Relaxed structures: Fm-3m HoAs(100) on R3c BaB2O4(11-20)

11 cells of HoAs(100) on 2 of BaB2O4(11-20), with [012] along [0001]; the film is strained by +2.5% and −3.8% in the plane and +0.5% along its normal. The learned potential PET-MAD placed the film on the substrate, for up to three pairs of terminations. DFT then relaxed up to 6 Å on each side of the interface, with the rest of the substrate held and the rest of the film rigid, and the same atoms of each slab alone.

The interface (44 As, 72 B, 36 Ba, 44 Ho and 144 O atoms), relaxed in r2SCAN+rVV10:
340
Lattice="6.1898 10.797 0 -10.4925 10.797 0 0 0 43.2" pbc="T T F"
O -2.763 8.431 7.115
O -4.915 19.228 7.115
Ba -0.636 7.103 7.548
O -8.96 10.647 7.505
O -0.618 10.647 7.505
Ba -2.788 17.9 7.548
Ba -1.835 3.115 7.848
O -2.817 5.43 7.817
Ba -3.987 13.912 7.848
O -4.969 16.227 7.817
Ba -6.486 10.385 8.157
Ba 1.855 10.385 8.157
O -6.41 13.039 8.181
O 1.931 13.039 8.181
B -2.946 8.79 8.338
B -5.097 19.587 8.338
O -4.934 6.454 8.426
O 3.407 6.454 8.426
O -8.438 14.35 8.364
O -0.097 14.35 8.364
B -9.361 11.145 8.635
B -1.02 11.145 8.635
O 0.046 4.83 8.663
B -3.698 5.866 8.702
O -2.105 15.627 8.663
B -5.85 16.663 8.702
O 0.004 1.175 8.869
O -4.024 9.533 8.864
O 4.317 9.533 8.864
O -2.148 11.972 8.869
B -7.313 13.713 8.881
B 1.028 13.714 8.881
B 1.162 4.283 9.14
O -6.798 7.83 9.072
O 1.543 7.83 9.072
B -0.99 15.08 9.14
B -5.698 7.137 9.364
B 2.643 7.137 9.364
O -2.012 8.364 9.355
O -4.163 19.161 9.355
O -8.561 10.883 9.804
O -0.22 10.883 9.804
B -0.314 1.725 10.123
O -3.386 5.728 10.087
B -2.465 12.522 10.123
O -5.538 16.525 10.087
B -4.205 9.82 10.224
B 4.137 9.82 10.224
O -1.377 2.502 10.29
O -3.528 13.299 10.29
O -7.165 13.799 10.285
O 1.176 13.799 10.285
O 1.417 4.383 10.533
O -0.735 15.18 10.533
O -5.335 10.383 10.628
O 3.006 10.383 10.628
O -5.234 7.092 10.714
O 3.107 7.092 10.714
B -2.088 8.663 10.709
B -4.239 19.46 10.709
B -4.087 6.38 11.121
O -3.167 9.483 11.1
O 5.174 9.483 11.1
B -8.776 11.442 11.059
B -0.435 11.442 11.059
B -6.239 17.177 11.121
O 0.563 1.45 11.169
O -1.588 12.247 11.169
B -8.042 14.468 11.159
B 0.299 14.468 11.159
Ba -1.052 5.355 11.506
Ba -3.204 16.152 11.506
O -1.251 8.177 11.607
O -3.402 18.974 11.607
Ba -7.062 8.723 12.005
Ba 1.279 8.723 12.005
O -7.999 11.244 12.102
O 0.342 11.244 12.102
Ba -5.52 12.621 12.059
Ba 2.821 12.621 12.059
O -3.634 6.327 12.363
O -5.785 17.124 12.363
O -7.867 14.381 12.47
O 0.474 14.381 12.47
O -1.545 3.584 13.332
O -3.696 14.381 13.332
O 0.537 6.327 13.44
O -1.615 17.124 13.44
Ba 0.788 1.935 13.751
Ba -2.918 8.841 13.801
Ba -1.364 12.732 13.751
Ba -5.069 19.638 13.801
O -3.979 11.307 13.926
O 4.362 11.307 13.926
Ba 3.068 5.41 14.285
O -5.405 8.188 14.255
O 2.936 8.188 14.255
Ba 0.917 16.207 14.285
B -1.726 3.793 14.622
B -3.877 14.59 14.622
B 0.094 6.498 14.67
O -7.361 9.452 14.679
O 0.98 9.452 14.679
O -5.965 12.332 14.735
O 2.376 12.332 14.735
B -2.057 17.295 14.67
B -4.736 11.658 14.947
B 3.605 11.658 14.947
O -1.105 7.154 14.992
O -3.256 17.951 14.992
B -6.216 8.758 15.125
B 2.125 8.758 15.125
O -9.466 10.516 15.112
O -1.125 10.516 15.112
O -2.831 4.464 15.156
O -4.982 15.261 15.156
B -8.339 9.975 15.532
B 0.003 9.975 15.532
O -7.879 13.543 15.548
O 0.463 13.543 15.548
O -0.794 3.296 15.558
O -2.945 14.093 15.558
O 0.848 6.035 15.778
B -6.787 12.833 15.758
B 1.555 12.833 15.758
O -1.303 16.832 15.778
B -1.54 7.435 16.312
O -4.398 11.433 16.291
O 3.943 11.433 16.291
B -3.692 18.232 16.312
B -3.092 4.576 16.538
O -2.632 8.144 16.521
O -6.04 8.695 16.512
O 2.301 8.695 16.512
B -5.244 15.373 16.538
O -4.784 18.941 16.521
B -0.97 3.36 16.944
O -8.077 9.862 16.913
O 0.264 9.862 16.913
B -3.121 14.156 16.944
O -4.22 5.117 16.957
O -6.371 15.914 16.957
B 0.51 6.259 17.122
O -6.351 12.553 17.078
O 1.99 12.553 17.078
B -1.641 17.056 17.122
O -0.719 6.933 17.334
O -2.871 17.73 17.334
O -2.115 4.053 17.39
B -6.972 9.191 17.447
B 1.369 9.191 17.447
B -5.152 11.896 17.399
B 3.189 11.896 17.399
O -4.266 14.85 17.39
O -0.159 2.789 17.815
Ba -2.178 10.808 17.785
Ba 6.163 10.808 17.785
O -2.31 13.586 17.815
O 1.267 5.908 18.144
O -0.884 16.705 18.144
Ba -4.459 7.334 18.318
Ba 3.882 7.334 18.318
Ba -8.164 14.24 18.268
Ba 0.177 14.24 18.268
O -4.71 11.726 18.63
O 3.632 11.726 18.63
O -6.791 8.982 18.737
O 1.55 8.982 18.737
O -2.621 8.982 19.599
O -4.772 19.779 19.599
O -8.88 11.726 19.706
O -0.539 11.726 19.706
Ba -1.957 3.324 20
Ba -0.4 7.261 19.985
O -4.753 16.689 19.994
Ba -2.442 18.182 19.98
Ba -3.899 14.235 20.115
O -3.273 5.75 20.324
O 1.775 13.468 20.438
Ba 1.997 10.755 20.512
Ba -6.348 10.923 20.481
O -6.633 13.885 20.577
O 3.617 6.468 20.83
O 1.665 4.044 20.908
B -2.795 9.202 20.893
B -4.967 19.916 20.898
O -5.083 7.154 20.951
B -9.333 11.903 20.953
B -0.932 11.858 20.969
O 0.036 14.981 20.981
B -5.55 16.848 21.033
O -0.158 1.514 21.238
O -0.482 5.021 21.315
B -4.047 6.239 21.267
O -1.987 12.704 21.336
B 1.062 14.102 21.35
O 4.291 9.498 21.419
O -3.775 10.042 21.416
B -7.573 14.386 21.368
O -2.003 16.098 21.532
O 1.631 7.51 21.602
O -6.888 8.587 21.595
B 0.694 4.617 21.755
O -1.967 8.547 21.809
O -3.971 19.604 21.832
B 2.776 6.905 21.855
B -5.965 7.689 21.887
B -0.915 15.449 21.895
O -0.28 11.204 22.055
O -8.517 11.713 22.128
O -5.17 16.623 22.354
B -0.612 1.878 22.533
O -3.923 5.964 22.644
O -1.818 2.416 22.689
B -2.454 12.852 22.67
O 1.245 13.893 22.715
O -7.41 14.498 22.74
B 4.03 9.497 22.802
B -4.093 10.029 22.798
O -3.445 13.712 22.882
O 0.962 4.711 23.126
O 3.223 6.647 23.167
O -5.83 7.265 23.211
B -2.287 8.394 23.182
O 2.829 9.917 23.18
O -5.127 10.773 23.189
B -4.217 19.445 23.223
O -0.666 15.177 23.262
B -0.702 11.304 23.434
B -8.931 12.05 23.465
B -6.076 16.746 23.45
O 0.265 1.709 23.596
O -3.372 9.162 23.616
O -1.833 12.084 23.64
B 2.157 4.231 23.672
B -4.708 6.571 23.665
O 5.024 9.077 23.667
B 0.396 14.407 23.72
O -1.552 7.545 23.883
Ba -1.816 4.993 23.963
Ba 0.953 8.242 24.026
O -3.282 18.91 23.992
Ba -7.228 9.411 24.125
Ba -5.636 13.208 24.132
Ba -3.017 16.322 24.103
Ba 2.466 12.131 24.29
O 0.009 10.711 24.394
O -8.097 11.903 24.505
O -5.731 16.218 24.601
O -4.383 6.47 24.924
O -8.031 15.016 24.932
O 0.665 14.082 24.967
Ho -7.215 15.947 26.703
Ho -4.691 7.076 27.012
Ho -8.143 12.132 27.032
As 1.581 7.666 27.125
As -1.037 16.54 27.149
As -3.039 4.62 27.228
As -6.405 9.612 27.192
Ho -0.134 10.238 27.22
Ho 0.611 14.11 27.156
As -4.228 21.387 27.216
As 0.772 3.784 27.308
As -2.386 8.64 27.262
As 2.342 11.565 27.331
As -1.753 12.614 27.266
As -5.637 13.499 27.26
As -4.894 17.457 27.324
Ho 3.971 9.085 27.428
Ho -4.018 11.037 27.459
Ho -2.628 18.957 27.486
Ho -1.47 2.244 27.562
Ho -0.761 6.207 27.551
Ho -3.322 15.011 27.606
As -4.771 7.16 30.13
As -0.051 10.114 30.146
As -8.027 12.07 30.106
As -7.295 16.007 30.148
Ho 0.888 3.724 30.17
Ho -3.181 4.73 30.167
Ho 1.6 7.643 30.164
Ho -2.423 8.643 30.156
As 3.932 9.137 30.202
Ho -6.401 9.62 30.156
As -4.051 11.099 30.218
Ho 2.277 11.6 30.195
Ho -1.654 12.555 30.179
Ho -5.727 13.572 30.178
As 0.675 14.056 30.16
Ho -0.91 16.498 30.153
Ho -4.968 17.466 30.192
As -2.57 18.949 30.235
Ho -4.177 21.409 30.179
As -1.52 2.257 30.276
As -0.782 6.196 30.256
As -3.308 15.017 30.284
Ho -1.521 2.264 33.078
As 0.837 3.736 33.05
As -3.15 4.718 33.05
Ho -0.787 6.19 33.078
Ho -4.774 7.171 33.078
As 1.572 7.662 33.05
As -2.415 8.644 33.05
Ho 3.934 9.134 33.078
As -6.402 9.625 33.05
Ho -0.053 10.116 33.078
Ho -4.04 11.097 33.078
As 2.306 11.588 33.05
Ho -8.027 12.079 33.078
As -1.681 12.57 33.05
As -5.668 13.551 33.05
Ho 0.682 14.042 33.078
Ho -3.305 15.024 33.078
Ho -7.292 16.005 33.078
As -0.947 16.496 33.05
As -4.934 17.478 33.05
Ho -2.571 18.95 33.078
As -4.199 21.404 33.05
Ho 0.837 3.738 35.887
Ho -3.15 4.719 35.887
Ho 1.572 7.664 35.887
Ho -2.415 8.646 35.887
Ho -6.402 9.627 35.887
Ho 2.306 11.59 35.887
Ho -1.681 12.572 35.887
Ho -5.668 13.553 35.887
Ho -0.947 16.498 35.887
Ho -4.934 17.48 35.887
Ho -4.2 21.406 35.887
As -1.522 2.264 36.039
As -0.787 6.19 36.039
As -4.774 7.172 36.039
As 3.934 9.135 36.039
As -0.053 10.117 36.039
As -4.04 11.098 36.039
As -8.027 12.08 36.039
As 0.681 14.043 36.039
As -3.306 15.024 36.039
As -7.293 16.006 36.039
As -2.571 18.951 36.039

The strained slab of Fm-3m HoAs(100) alone (44 As and 44 Ho atoms), relaxed in r2SCAN+rVV10:
88
Lattice="6.1898 10.797 0 -10.4925 10.797 0 0 0 22.4" pbc="T T F"
As 0.828 3.772 6.818
As -3.159 4.754 6.818
As 1.562 7.698 6.818
As -2.425 8.68 6.818
As -6.412 9.662 6.818
As 2.296 11.625 6.818
As -1.691 12.606 6.818
As -5.678 13.588 6.818
As -0.957 16.532 6.818
As -4.944 17.514 6.818
As -4.209 21.44 6.818
Ho -1.533 2.3 6.989
Ho -0.799 6.227 6.989
Ho -4.786 7.208 6.989
Ho 3.922 9.171 6.989
Ho -0.065 10.153 6.989
Ho -4.052 11.134 6.989
Ho -8.039 12.116 6.989
Ho 0.669 14.079 6.989
Ho -3.318 15.061 6.989
Ho -7.304 16.042 6.989
Ho -2.583 18.987 6.989
Ho 0.828 3.771 9.749
Ho -3.159 4.753 9.749
Ho 1.562 7.697 9.749
Ho -2.425 8.679 9.749
Ho -6.412 9.66 9.749
Ho 2.296 11.623 9.749
Ho -1.69 12.605 9.749
Ho -5.678 13.586 9.749
Ho -0.956 16.531 9.749
Ho -4.943 17.513 9.749
Ho -4.209 21.439 9.749
As -1.533 2.299 9.792
As -0.799 6.225 9.792
As -4.786 7.207 9.792
As 3.923 9.17 9.792
As -0.064 10.151 9.792
As -4.051 11.133 9.792
As -8.038 12.114 9.792
As 0.67 14.078 9.792
As -3.317 15.059 9.792
As -7.304 16.041 9.792
As -2.583 18.985 9.792
As 0.827 3.769 12.639
As -3.16 4.75 12.639
As 1.562 7.695 12.639
As -2.425 8.676 12.639
As -6.412 9.658 12.639
As 2.296 11.621 12.639
As -1.691 12.602 12.639
As -5.678 13.584 12.639
As -0.957 16.529 12.639
As -4.944 17.51 12.639
As -4.21 21.436 12.639
Ho -1.531 2.296 12.667
Ho -0.797 6.222 12.667
Ho -4.784 7.204 12.667
Ho 3.924 9.167 12.667
Ho -0.063 10.149 12.667
Ho -4.05 11.13 12.667
Ho -8.037 12.112 12.667
Ho 0.671 14.075 12.667
Ho -3.316 15.056 12.667
Ho -7.303 16.038 12.667
Ho -2.581 18.982 12.667
Ho 0.827 3.771 15.476
Ho -3.16 4.752 15.476
Ho 1.562 7.697 15.476
Ho -2.425 8.678 15.476
Ho -6.412 9.66 15.476
Ho 2.296 11.623 15.476
Ho -1.691 12.604 15.476
Ho -5.678 13.586 15.476
Ho -0.957 16.531 15.476
Ho -4.944 17.512 15.476
Ho -4.21 21.438 15.476
As -1.532 2.297 15.628
As -0.797 6.223 15.628
As -4.784 7.205 15.628
As 3.924 9.168 15.628
As -0.063 10.149 15.628
As -4.05 11.131 15.628
As -8.037 12.112 15.628
As 0.671 14.076 15.628
As -3.316 15.057 15.628
As -7.303 16.039 15.628
As -2.582 18.983 15.628
